Relaxed structures from a DFT study of a Ge vacancy near the interface of SiO2 on Si0.75Ge0.25(001) strained to Si

They can include metastable forms and reference structures, such as a clean host or a free molecule. Learned potentials proposed many of the starting structures, and made any amorphous part.

A periodic cell (Ge39H12O138Si226, charge -1, net moment 1 μB), relaxed in HSE06:
415
Lattice="10.8886 10.8886 0 -10.8886 10.8886 0 0.5327 0.1803 30.2467" pbc="T T T"
O -8.081 8.19 0.183
O 2.813 8.187 0.183
O -2.568 2.7 0.286
O -2.571 13.593 0.283
Si 1.659 7.09 0.627
Si 1.653 17.982 0.625
Si -6.961 9.311 0.662
Si 3.935 9.308 0.657
Si -9.61 12.154 0.744
Si 1.281 12.156 0.734
Si -6.478 15.005 0.656
Si 4.41 15.01 0.657
Si -3.441 7.367 0.82
Si -1.745 9.107 0.783
Si -3.646 12.448 0.79
Si 7.244 12.444 0.792
Si -3.435 18.261 0.797
Si -1.742 19.995 0.772
Si -1.452 3.766 0.871
Si -1.454 14.663 0.863
Si 2.822 5.413 1.875
Si 2.816 16.307 1.875
Si -2.568 5.507 2.017
Si -5.326 8.198 1.985
Si 0.092 8.194 1.995
Si 5.578 8.195 1.972
Si -8.082 10.905 2.012
Si 2.817 10.911 1.997
Si -2.576 16.404 2.002
Si 0.085 19.082 1.995
Si 8.286 10.841 2.124
Si -2.604 10.851 2.128
Si -5.218 13.646 2.078
Si 5.672 13.646 2.074
Si 0.043 2.592 2.209
Si 0.046 13.493 2.196
Si 1.506 4.056 3.334
Si 4.2 6.774 3.288
Si -6.689 12.283 3.345
Si 4.201 12.288 3.343
Si 1.496 14.96 3.336
Si 4.167 17.673 3.305
Si -3.904 4.133 3.428
Si -1.183 6.796 3.407
Si -9.441 9.538 3.382
Si -4.042 9.546 3.431
Si 1.466 9.541 3.369
Si 6.848 9.543 3.432
Si -3.906 15.034 3.422
Si -1.204 17.692 3.404
Si -1.287 12.182 3.544
Si 9.6 12.158 3.551
Si -2.593 8.18 4.728
Si 2.866 8.165 4.685
Si -8.021 13.637 4.738
Si 2.864 13.648 4.727
Si 2.807 19.044 4.726
Si -2.612 19.064 4.745
Si -2.594 2.738 4.818
Ge 0.159 5.402 4.786
Ge 0.117 10.825 4.847
Ge -5.395 10.902 4.807
Ge 5.5 10.907 4.805
Si -2.596 13.652 4.816
Ge -5.361 16.336 4.773
Ge 0.123 16.294 4.784
Ge 5.522 16.343 4.755
Ge 0.099 21.69 4.88
Si -1.224 4.051 6.189
Ge -3.952 6.836 6.16
Ge 1.565 6.809 6.172
Si -6.756 9.491 6.154
Si -1.272 9.47 6.196
Si 4.152 9.498 6.16
Ge -9.384 12.269 6.17
Ge -3.973 12.286 6.197
Ge 1.503 12.289 6.163
Ge 6.907 12.281 6.219
Si -6.7 14.955 6.176
Si -1.251 14.969 6.215
Si 4.166 14.991 6.158
Ge -3.963 17.726 6.19
Ge 1.429 17.727 6.227
Si -1.317 20.355 6.237
Si -2.577 5.429 7.525
Si -5.362 8.191 7.538
Si 0.131 8.153 7.535
Si -8.08 10.837 7.549
Si -2.595 10.869 7.548
Si 2.842 10.883 7.534
Si 5.529 13.681 7.545
Si 0.122 2.722 7.576
Si 2.924 5.442 7.6
Si 5.519 8.194 7.573
Si 8.264 10.861 7.606
Si -5.359 13.627 7.57
Si 0.104 13.619 7.567
Si -2.629 16.307 7.587
Si 2.834 16.339 7.562
Si -0.058 19.011 7.683
Si 4.138 12.341 8.849
Si 1.533 4.055 8.898
Si -1.225 6.792 8.875
Si -3.974 9.521 8.893
Si 1.511 9.496 8.887
Si -6.726 12.237 8.862
Si -1.252 12.24 8.913
Si 9.62 12.261 8.927
Si -3.988 14.955 8.936
Si 1.455 14.992 8.906
Si 6.949 14.982 8.896
Si 4.177 17.725 8.914
Si 1.422 20.375 8.903
Si 4.312 6.768 9.003
Si 6.857 9.535 8.973
Si -1.52 17.713 9.119
Si -2.587 8.153 10.212
Ge 5.483 11.008 10.238
Ge 0.149 5.421 10.263
Si 2.913 8.195 10.263
Ge 0.128 10.848 10.275
Ge 10.939 10.829 10.305
Ge -5.367 10.899 10.265
Si -7.984 13.614 10.268
Si -2.597 13.608 10.276
Si 2.839 13.668 10.271
Si 8.298 13.654 10.298
Ge 0.03 16.312 10.289
Ge 5.566 16.339 10.279
Si 2.811 19.077 10.287
Ge -5.006 16.465 10.496
Si 7.823 8.126 10.63
Si -1.272 9.463 11.62
Si 4.237 9.579 11.647
Si -6.569 14.971 11.601
Si -1.214 4.088 11.682
Ge -3.915 6.833 11.685
Ge 1.566 6.8 11.661
Si 9.495 9.454 11.664
Si -6.743 9.561 11.663
Ge -9.366 12.242 11.662
Ge 1.546 12.244 11.666
Ge -3.996 12.286 11.701
Ge 6.89 12.331 11.709
Si -1.27 14.926 11.708
Si 4.207 14.975 11.679
Ge 1.463 17.679 11.685
Si 5.949 8.266 12.595
Si -2.685 16.33 12.945
Si 0.196 2.765 13.018
Si 3.031 5.433 12.988
Si 0.084 8.114 12.982
Si -5.349 8.236 12.976
Si -2.65 10.797 12.965
Si 8.275 10.904 13.012
Si 0.146 13.585 13.029
Si -0.007 19.004 13.009
Si -2.544 5.44 13.075
Si -8.045 10.889 13.121
Si 2.902 10.894 13.103
Si -5.365 13.66 13.141
Si 2.893 16.322 13.059
Si 5.529 13.702 13.155
Si 4.544 6.919 14.073
Si -1.254 12.136 14.225
Si 1.637 4.092 14.345
Si 1.483 9.425 14.283
Si 6.914 9.539 14.34
Si 9.665 12.254 14.25
Si 1.399 20.32 14.3
Si -4.011 9.516 14.397
Si 1.544 14.929 14.386
Si -3.883 14.995 14.439
Si -1.334 17.649 14.404
Si 4.25 17.781 14.35
Si -1.225 6.815 14.453
Si -6.713 12.294 14.531
Si 4.183 12.318 14.536
Si 6.982 15.043 14.484
Si 2.989 8.107 15.498
Si 0.054 10.731 15.568
Si 10.907 10.778 15.575
Si -2.493 13.515 15.645
Ge 0.245 5.422 15.728
Ge 5.817 5.759 15.738
Si 8.394 13.576 15.687
Ge 0.17 16.309 15.743
Si 2.797 19.055 15.683
Ge -5.118 5.763 15.821
Si -2.616 8.215 15.769
Si 8.259 8.216 15.753
Ge 5.6 10.908 15.835
Si 3.041 2.974 15.91
Ge -5.305 10.912 15.875
Si 3.016 13.86 15.929
O -9.799 11.751 16.342
O 1.073 11.779 16.303
Si -0.772 3.653 16.931
Si -0.814 14.513 16.924
Si 4.235 4.636 16.984
Si 1.881 6.595 16.979
Si 3.993 9.571 16.999
Si -1.47 9.76 17.044
Si 9.407 9.753 17.039
Si -6.915 9.605 17.076
Si -3.579 12.058 17.105
Si 7.309 12.058 17.096
Si 4.206 15.5 17.052
Si 1.796 17.456 17.07
Si 0.829 2.032 17.429
O 2.333 2.649 17.411
Si 0.805 12.916 17.424
O 2.316 13.52 17.431
Ge -3.927 7.181 17.485
Ge 6.939 7.177 17.466
O 3.05 5.616 17.578
H 2.985 10.46 17.635
O -2.506 10.915 17.601
O 8.369 10.909 17.601
O 3.008 16.488 17.604
H -7.831 10.531 17.795
O -5.805 14.926 18.239
H -1.167 4.063 18.29
O 1.132 7.295 18.255
H -1.27 14.888 18.273
O 5.035 14.898 18.32
O -0.907 8.973 18.367
O -4.069 12.922 18.403
O 6.8 12.918 18.389
O 1.093 18.101 18.388
O -0.897 19.859 18.361
Si -5.528 8.566 18.593
Si 5.335 8.562 18.579
O 0.321 1.306 18.783
O 0.302 12.157 18.762
Si -4.557 14.321 19.048
O -3.309 4.479 19.113
Si -0.206 7.692 19.068
Si 6.339 14.314 19.062
Si -0.256 18.578 19.122
O -1.243 6.43 19.151
O -3.32 15.371 19.153
O -1.294 17.325 19.181
Si -2.824 6.027 19.352
O -4.936 9.861 19.435
O 5.908 9.866 19.422
Si -2.872 16.929 19.36
O 4.75 7.552 19.746
O -6.107 7.546 19.753
Si 0.049 12.163 20.349
Si 0.019 1.284 20.36
O -5.098 14.035 20.529
O 0.244 8.164 20.551
O 5.868 14.016 20.565
O 0.172 19.067 20.604
O -1.531 12.108 20.749
O 9.318 12.097 20.72
O -3.079 6.306 20.949
Si -5.229 10.426 20.925
Si 5.626 10.43 20.915
O 0.721 10.805 20.937
O 0.698 13.521 20.9
O -3.136 17.237 20.95
O 0.632 2.641 20.953
O -10.201 10.815 20.954
O -6.226 11.691 20.976
O 4.65 11.711 20.979
O -7.658 13.849 21.228
O 3.283 13.906 21.219
Si -6.283 7.689 21.358
Si 4.57 7.696 21.351
Si -6.185 13.249 21.413
Si 4.736 13.264 21.426
Si 0.07 9.441 21.525
O -3.83 10.917 21.542
O 7.029 10.9 21.536
Si 0.037 20.353 21.568
O 1.6 4.982 21.67
O 3.058 7.27 21.725
O 4.911 9.233 21.75
O -1.52 9.691 21.741
O 1.611 15.884 21.651
O 3.088 18.168 21.728
Si 1.777 3.362 21.818
O -5.928 9.222 21.763
O 9.342 9.721 21.808
Si -2.27 11.124 21.814
Si 8.581 11.146 21.816
Si 1.811 14.265 21.788
O -5.301 6.711 22.177
O 5.549 6.732 22.191
Si -3.814 6.125 22.387
Si -3.854 17.03 22.389
Si 2.349 6.093 22.572
Si 2.358 16.993 22.559
O -3.912 15.472 22.845
O -3.883 4.576 22.871
O 0.764 9.158 22.945
O -5.668 13.435 22.936
O 5.235 13.439 22.957
O 0.758 20.072 22.976
O 1.548 2.834 23.323
O -2.114 11.739 23.293
O 8.722 11.818 23.271
O 1.568 13.722 23.287
O 3.489 5.268 23.367
O 3.49 16.166 23.364
O -3.104 6.97 23.576
O -3.14 17.858 23.588
O 1.364 6.731 23.674
O 1.365 17.629 23.653
Si -4.677 14.391 23.785
Si 6.216 14.401 23.812
H 1.998 14.143 24.035
H 1.995 3.252 24.062
Si 0.683 8.11 24.163
Si 0.672 18.992 24.167
O -0.834 7.79 24.54
O -0.847 18.653 24.516
O -3.652 13.438 24.584
Si -2.787 12.079 24.711
Si 8.09 12.097 24.72
O 7.215 13.453 24.651
Si 3.942 5.108 24.898
Si -2.277 7.243 24.939
O -5.546 15.205 24.884
O 5.34 15.233 24.89
Si 3.931 16.008 24.897
Si -2.291 18.124 24.938
O -3.718 10.823 25.182
O 7.182 10.819 25.173
O 1.413 8.73 25.443
O 1.386 19.581 25.47
O 2.756 4.221 25.567
O 4.096 6.556 25.577
O 2.748 15.108 25.556
O 4.071 17.454 25.582
O -1.569 12.348 25.737
O 9.328 12.346 25.728
O -2.14 5.846 25.76
O -2.153 16.727 25.759
O -2.943 8.385 25.886
O 7.952 8.384 25.891
O -5.456 8.832 25.98
O 5.438 8.833 25.982
H -8.037 10.634 26.149
Si -4.015 9.568 26.17
Si 6.88 9.569 26.168
H 2.87 10.649 26.191
O 0.761 2.699 26.4
O 0.76 13.584 26.4
Si -6.35 7.662 26.675
Si 4.545 7.658 26.672
Si -8.744 9.46 26.67
Si 2.153 9.465 26.674
Si -0.735 2.244 26.864
Si 2.034 3.577 26.862
Si -0.735 13.129 26.869
Si 2.031 14.468 26.856
O -1.533 3.621 27.206
Si -1.914 5.202 27.229
O -1.529 14.509 27.211
Si -1.916 16.088 27.228
O -7.661 8.395 27.282
O 3.228 8.383 27.273
O -7.771 13.521 27.591
O 3.119 13.529 27.586
O -3.981 10.187 27.674
O 6.915 10.198 27.667
O -5.593 15.047 27.669
O 5.3 15.047 27.671
O 1.615 4.781 27.841
O -5.502 6.84 27.793
O 5.391 6.839 27.795
O 1.064 9.937 27.779
O 1.612 15.675 27.831
O 1.069 20.842 27.776
O -0.705 6.028 27.949
O -0.708 16.923 27.94
O -5.527 12.343 28.006
O 5.356 12.345 28.013
O -3.287 5.38 28.052
O -0.551 12.066 28.085
O 10.335 12.074 28.083
O -3.288 16.261 28.056
Si -6.322 13.722 28.272
Si 4.565 13.726 28.274
Si -4.865 16.34 28.35
Si 6.024 16.343 28.349
Si 6.146 11.128 28.749
Si 0.574 5.529 28.818
Si 0.125 10.768 28.803
Si 11.015 10.778 28.801
Si -4.744 11.128 28.751
Si 0.571 16.423 28.809
O -0.973 9.759 29.449
O 9.919 9.764 29.441
O 1.383 6.723 29.542
O 1.38 17.614 29.538
H -3.182 7.301 29.633
O -5.791 10.207 29.575
O 5.104 10.196 29.565
H -3.183 18.201 29.61
O -3.675 11.831 29.726
O 7.213 11.83 29.727
O 0.01 4.464 29.881
O -6.482 14.034 29.851
O 4.4 14.042 29.852
O 0.005 15.356 29.869
H 2.385 2.408 30.05
H 2.376 13.292 30.026
O -5.109 16.25 29.954
O 5.78 16.253 29.953
O -9.919 11.264 30.082
O 0.97 11.255 30.084

A periodic cell (Ge39H12O138Si226, charge -2), relaxed in HSE06:
415
Lattice="10.8886 10.8886 0 -10.8886 10.8886 0 0.5327 0.1803 30.2467" pbc="T T T"
O -8.079 8.203 0.182
O 2.805 8.207 0.18
O -2.576 2.72 0.286
O -2.574 13.609 0.279
Si 1.652 7.108 0.625
Si 1.653 17.996 0.626
Si 1.278 1.285 0.738
Si -6.96 9.325 0.663
Si 3.928 9.326 0.659
Si 1.274 12.178 0.739
Si -6.481 15.019 0.658
Si 4.403 15.023 0.658
Si -3.453 7.403 0.816
Si -1.748 9.13 0.784
Si -3.648 12.464 0.791
Si 7.239 12.46 0.794
Si -3.439 18.278 0.8
Si -1.744 20.01 0.776
Si -1.462 3.79 0.871
Si -1.46 14.679 0.866
Si 2.817 5.431 1.873
Si 2.811 16.321 1.881
Si -2.586 5.537 2.003
Si -5.327 8.228 2.001
Si 0.085 8.214 1.994
Si 5.573 8.214 1.973
Si -8.077 10.926 2.004
Si 2.809 10.932 1.999
Si -2.579 16.421 2.005
Si 0.085 19.097 1.996
Si -2.605 10.873 2.134
Si 8.284 10.859 2.124
Si -5.218 13.664 2.079
Si 5.664 13.662 2.075
Si 0.041 2.614 2.201
Si 0.036 13.51 2.204
Si 1.501 4.078 3.334
Si -6.717 6.798 3.307
Si 4.193 6.794 3.288
Si -6.69 12.303 3.346
Si 4.191 12.308 3.346
Si 1.485 14.978 3.346
Si -3.913 4.161 3.419
Si -1.207 6.824 3.399
Si -9.432 9.556 3.373
Si -4.047 9.586 3.45
Si 1.456 9.564 3.37
Si 6.842 9.563 3.432
Si -3.91 15.053 3.426
Si -1.207 17.71 3.406
Si 9.601 12.18 3.545
Si -1.297 12.203 3.558
Si -8.066 8.177 4.717
Si -2.605 8.21 4.739
Si 2.855 8.188 4.683
Si -8.02 13.657 4.737
Si 2.854 13.665 4.737
Si -2.613 19.085 4.743
Si -2.599 2.769 4.799
Ge 0.132 5.425 4.767
Ge 5.523 5.469 4.774
Ge 5.491 10.928 4.804
Ge -5.388 10.956 4.836
Si -2.601 13.68 4.83
Ge 0.116 16.317 4.797
Ge 5.515 16.353 4.768
Ge 0.109 10.844 4.858
Ge 0.11 21.713 4.864
Ge 1.518 6.842 6.147
Si -1.232 4.068 6.182
Ge -3.956 6.851 6.167
Ge 6.917 6.864 6.19
Si -6.743 9.514 6.153
Si -1.295 9.508 6.213
Si 4.143 9.519 6.159
Ge -9.381 12.288 6.168
Ge 1.491 12.308 6.179
Ge 6.909 12.313 6.195
Si -6.708 14.981 6.177
Si -1.267 14.998 6.236
Si 4.163 14.992 6.177
Ge 1.457 17.745 6.214
Si -1.299 20.377 6.217
Ge -3.987 12.363 6.251
Si -2.586 5.434 7.53
Si 2.859 5.457 7.549
Si -5.36 8.21 7.546
Si 0.102 8.177 7.541
Si -8.052 10.871 7.544
Si 2.827 10.893 7.544
Si 0.113 2.735 7.569
Si 5.513 8.22 7.568
Si -2.607 10.921 7.577
Si 8.273 10.895 7.558
Si 0.094 13.647 7.584
Si -5.354 13.738 7.647
Si 5.523 13.668 7.559
Si 2.834 16.348 7.575
Si -2.632 16.361 7.608
Si -0.003 19.046 7.648
Si 1.515 4.068 8.893
Si -1.239 6.799 8.882
Si 4.185 6.817 8.925
Si -3.978 9.547 8.904
Si 1.464 9.533 8.896
Si 6.908 9.561 8.919
Si -6.715 12.277 8.873
Si 4.153 12.304 8.876
Si 9.627 12.263 8.916
Si 1.458 14.995 8.931
Si 6.948 14.973 8.9
Si 4.187 17.732 8.92
Si 1.462 20.401 8.892
Si -1.288 12.316 8.954
Si -4.011 15.124 9.057
Si -1.436 17.755 9.072
Si -2.595 8.167 10.219
Ge 0.129 5.418 10.27
Si 2.86 8.222 10.258
Ge -5.363 10.931 10.278
Ge 0.097 10.894 10.288
Ge 5.486 10.925 10.253
Si -8.005 13.625 10.272
Si 2.847 13.648 10.276
Si 8.289 13.629 10.298
Si -2.62 13.71 10.339
Ge 0.033 16.325 10.31
Ge 5.57 16.334 10.283
Si 2.826 19.088 10.291
Ge 0.1 21.746 10.29
Ge 5.599 5.732 10.547
Si 7.984 8.189 10.505
Si -1.28 9.477 11.629
Si 9.581 9.472 11.623
Si -6.648 14.969 11.639
Si -1.229 4.066 11.681
Ge -3.915 6.833 11.688
Ge 1.552 6.788 11.669
Si 4.387 9.351 11.657
Si -6.733 9.576 11.668
Ge 1.573 12.22 11.69
Ge -9.359 12.256 11.669
Ge -4.002 12.325 11.722
Ge 6.894 12.274 11.699
Si 4.22 14.954 11.68
Ge 1.487 17.681 11.693
Si -1.332 15.052 11.788
Si 6.162 7.662 12.35
Si 0.153 2.723 13.029
Si 0.073 8.11 12.983
Si -5.346 8.24 12.98
Si -2.651 10.82 12.971
Si 8.262 10.81 12.987
Si 0.14 13.616 13.019
Si -2.775 16.537 13.043
Si 0.015 18.994 13.02
Si -2.55 5.426 13.073
Si 2.954 5.396 13.051
Si 2.985 10.783 13.051
Si -8.032 10.902 13.128
Si 5.538 13.656 13.142
Si 2.911 16.305 13.059
Si -5.355 13.707 13.164
Si 4.528 6.85 14.078
Si 6.931 9.277 14.168
Si -1.237 12.147 14.228
Si 9.626 12.182 14.234
Si 1.504 9.398 14.273
Si 1.421 20.316 14.301
Si 1.571 4.047 14.376
Si -4.009 9.526 14.397
Si 1.582 14.896 14.392
Si 4.26 17.772 14.35
Si -1.234 6.804 14.454
Si 4.221 12.232 14.512
Si -6.704 12.315 14.536
Si -3.849 15.025 14.474
Si 6.983 15.011 14.469
Si -1.26 17.632 14.477
Si 2.986 8.059 15.494
Si 0.069 10.715 15.548
Si 10.91 10.755 15.572
Ge 5.68 10.756 15.707
Si -2.479 13.515 15.658
Si 8.391 13.538 15.667
Si 2.807 19.04 15.691
Ge 0.217 5.411 15.757
Ge -5.113 5.734 15.809
Ge 5.795 5.73 15.787
Si -2.623 8.207 15.764
Si 8.298 8.203 15.764
Ge 0.229 16.275 15.771
Si 3.025 2.968 15.924
Ge -5.298 10.923 15.875
Si 3.058 13.795 15.917
O 1.085 11.75 16.305
O -9.81 11.755 16.324
Si -0.797 3.628 16.936
Si 4.029 9.54 16.95
Si -0.786 14.491 16.942
Si 4.223 4.612 17.028
Si 1.876 6.575 16.995
Si -1.462 9.745 17.032
Si 7.31 11.998 17.049
Si 4.217 15.464 17.043
Si -6.905 9.604 17.069
Si 9.421 9.739 17.05
Si -3.561 12.052 17.106
Si 1.822 17.432 17.089
Si 0.818 2.02 17.426
O 2.325 2.629 17.429
Si 0.831 12.889 17.423
O 2.348 13.48 17.424
Ge -3.934 7.159 17.475
Ge 6.953 7.17 17.463
O 3.029 5.589 17.615
H 3.062 10.49 17.565
O -2.493 10.901 17.599
O 8.399 10.906 17.619
O 3.038 16.463 17.612
H -7.826 10.52 17.795
H -1.212 4 18.299
O 1.13 7.278 18.275
O 6.763 12.873 18.328
O -5.845 14.877 18.295
H -1.233 14.866 18.296
O 5.035 14.877 18.325
O -0.909 8.955 18.362
O -4.06 12.906 18.41
O 1.116 18.075 18.411
O -0.872 19.844 18.372
Si -5.526 8.557 18.587
Si 5.343 8.551 18.563
O 0.318 1.279 18.778
O 0.337 12.13 18.768
Si 6.341 14.265 19.035
O -3.312 4.442 19.104
O -1.251 6.408 19.146
Si -0.217 7.673 19.068
Si -4.556 14.3 19.061
O -3.327 15.362 19.147
Si -0.242 18.556 19.127
O -1.285 17.307 19.184
Si -2.832 5.995 19.334
O -4.93 9.845 19.44
O 5.903 9.857 19.42
Si -2.869 16.919 19.353
O -6.118 7.544 19.747
O 4.741 7.546 19.733
Si 0.064 12.142 20.348
Si 0.025 1.265 20.354
O 5.89 13.953 20.544
O 0.216 8.145 20.56
O -5.056 14 20.557
O 0.173 19.041 20.618
O -1.52 12.091 20.739
O 9.326 12.089 20.724
O 0.653 2.616 20.946
O -3.088 6.281 20.935
Si -5.224 10.413 20.927
Si 5.626 10.409 20.914
O 0.725 10.783 20.948
O 0.708 13.499 20.91
O -10.198 10.795 20.951
O -6.224 11.675 20.992
O 4.637 11.68 20.999
O -3.122 17.216 20.953
O -7.637 13.847 21.225
O 3.298 13.899 21.204
Si 4.57 7.678 21.337
Si -6.287 7.68 21.351
Si -6.17 13.234 21.423
Si 4.743 13.238 21.416
Si 0.065 9.424 21.532
O -3.826 10.908 21.545
O 7.03 10.89 21.531
O 1.617 15.868 21.649
Si 0.037 20.336 21.568
O 1.604 4.964 21.669
O 3.057 7.259 21.721
O 3.083 18.165 21.728
Si 1.793 3.344 21.81
O -5.921 9.208 21.768
O 4.925 9.207 21.754
O -1.52 9.689 21.767
O 9.343 9.71 21.81
Si -2.266 11.123 21.813
Si 8.582 11.136 21.813
Si 1.828 14.25 21.783
O -5.308 6.694 22.167
O 5.544 6.701 22.169
Si -3.82 6.112 22.372
Si -3.855 17.017 22.382
Si 2.351 6.081 22.566
Si 2.354 16.986 22.554
O -3.885 4.565 22.863
O 0.768 9.139 22.949
O 5.235 13.431 22.949
O -3.908 15.462 22.856
O -5.672 13.426 22.954
O 0.757 20.067 22.981
O 1.568 2.815 23.317
O -2.117 11.765 23.283
O 8.721 11.808 23.269
O 1.601 13.709 23.286
O 3.494 5.261 23.366
O 3.489 16.166 23.363
O -3.114 6.961 23.564
O 1.355 17.617 23.647
O -3.162 17.856 23.589
O 1.366 6.712 23.675
Si -4.679 14.388 23.795
Si 6.213 14.393 23.805
H 2.023 14.142 24.031
H 2.008 3.244 24.054
Si 0.68 8.088 24.163
Si 0.663 18.979 24.163
O -0.84 7.765 24.529
O -0.86 18.645 24.501
O -3.656 13.44 24.604
O 7.214 13.45 24.647
Si -2.782 12.086 24.707
Si 8.093 12.096 24.716
Si 3.942 5.113 24.897
Si -2.289 7.234 24.928
O -5.547 15.208 24.892
O 5.338 15.226 24.884
Si 3.936 16.012 24.894
Si -2.304 18.123 24.932
O -3.704 10.822 25.173
O 7.184 10.821 25.178
O 1.394 8.704 25.455
O 1.368 19.556 25.479
O 2.752 4.232 25.57
O 4.096 6.564 25.57
O 2.749 15.123 25.56
O 4.085 17.459 25.575
O -1.559 12.352 25.73
O 9.332 12.353 25.722
O -2.162 5.839 25.756
O -2.161 16.729 25.758
O -2.946 8.382 25.875
O 7.949 8.386 25.89
O -5.454 8.844 25.979
O 5.436 8.841 25.984
H -8.054 10.622 26.119
Si -4.009 9.572 26.166
Si 6.879 9.573 26.172
H 2.854 10.637 26.163
O 0.761 2.71 26.403
O 0.762 13.598 26.397
Si -6.346 7.669 26.67
Si 4.545 7.663 26.669
Si -8.754 9.453 26.662
Si 2.143 9.458 26.669
Si -0.735 2.25 26.862
Si 2.035 3.587 26.866
Si -0.733 13.139 26.864
Si 2.033 14.479 26.858
O -1.537 3.624 27.205
Si -1.918 5.205 27.227
O -1.532 14.514 27.207
Si -1.916 16.094 27.227
O -7.661 8.397 27.273
O 3.226 8.386 27.27
O -7.766 13.53 27.588
O 3.122 13.537 27.582
O -3.973 10.198 27.667
O 6.913 10.203 27.671
O -5.586 15.051 27.671
O 5.303 15.058 27.67
O 1.619 4.788 27.849
O -5.496 6.849 27.788
O 5.392 6.843 27.789
O 1.063 9.946 27.776
O 1.616 15.681 27.838
O 1.07 20.847 27.773
O -0.702 6.037 27.929
O -0.704 16.929 27.932
O -5.528 12.348 28.009
O 5.359 12.356 28.009
O -3.284 5.387 28.063
O -0.547 12.078 28.079
O 10.336 12.078 28.078
O -3.284 16.27 28.061
Si -6.32 13.729 28.275
Si 4.566 13.737 28.273
Si -4.863 16.347 28.351
Si 6.025 16.352 28.352
Si 0.57 5.545 28.814
Si 0.129 10.782 28.802
Si 11.018 10.784 28.799
Si -4.738 11.133 28.75
Si 6.145 11.139 28.75
Si 0.572 16.434 28.811
O -0.973 9.78 29.449
O 9.922 9.773 29.441
O 1.376 6.741 29.537
O 1.38 17.628 29.536
H -3.217 7.355 29.63
O -5.78 10.205 29.57
O 5.098 10.213 29.565
H -3.184 18.218 29.612
O -3.672 11.841 29.725
O 7.212 11.844 29.726
O 4.397 14.054 29.849
O -0.005 4.486 29.875
O -6.482 14.045 29.852
O 0 15.371 29.871
H 2.378 2.426 30.038
H 2.363 13.326 30.038
O -5.111 16.262 29.953
O 5.771 16.267 29.953
O -9.912 11.275 30.074
O 0.978 11.275 30.075
